Y3HfZn2Al6 (R3m)

This crystal was modelled from Sc2ZnAl3 (R-3m; itself a constructed crystal) by replacing 25% of the Sc by Hf in an ordered pattern, then replacing Sc by Y.

The geometry is from r2SCAN (VASP, 500 eV cutoff) under symmetry constraints. Values from PBEsol (VASP) and the machine-learned potential PET-OMat-S follow a separate relaxation.

Computing times, on virtual CPUs of a shared Intel Xeon server
Method | k-points | One run
r2SCAN (VASP) | 7×7×7 | 4 min on 8 CPUs
PBEsol (VASP) | 7×7×7 | 3.5 min on 2 CPUs
PET-OMat-S | n/a | under 1 s on 1 CPU
One run is the wall time to compute the 12-atom cell from scratch, at fixed geometry with those k-points, plus any analysis of its bands, orbitals and charges, which differs between methods.

The density of states is a broadened average over interpolated bands, and can be 20% or more from the value at the Fermi level itself.

The crystal is trigonal (R3m). Its primitive cell in fractional coordinates:
a, b, c = 5.466, 5.466, 9.354 Å; α, β, γ = 73.01°, 106.99°, 120°
Al 0.2512 0.7488 0.2577
Al 0.7478 0.2522 0.7427
Al 0.2512 0.2447 0.2577
Al 0.7478 0.7529 0.7427
Al 0.7553 0.7488 0.2577
Al 0.2471 0.2522 0.7427
Hf 0.1875 0.8125 0.5625
Y 0.6876 0.3124 0.063
Y 0.3119 0.6881 0.9356
Y 0.8126 0.1874 0.4377
Zn 0.9997 0.0003 0.9992
Zn 0.5003 0.4997 0.5008

Property | r2SCAN | PBEsol | PET-OMat-S
Formation energy (eV/atom) | −0.501 | −0.465 | −0.469
Volume per atom (Å³) | 18.99 | 18.67 | 19.23
Bulk modulus (GPa) | n/a | n/a | 82
Density of states within 0.4 eV of E_F (states/eV per atom) | 0.56 | 0.61 | n/a

It has no band gap in r2SCAN, and the states at the Fermi level are mainly Y d and Hf d.

At 0 K, PET-OMat-S finds no imaginary vibration in a supercell of 48 atoms.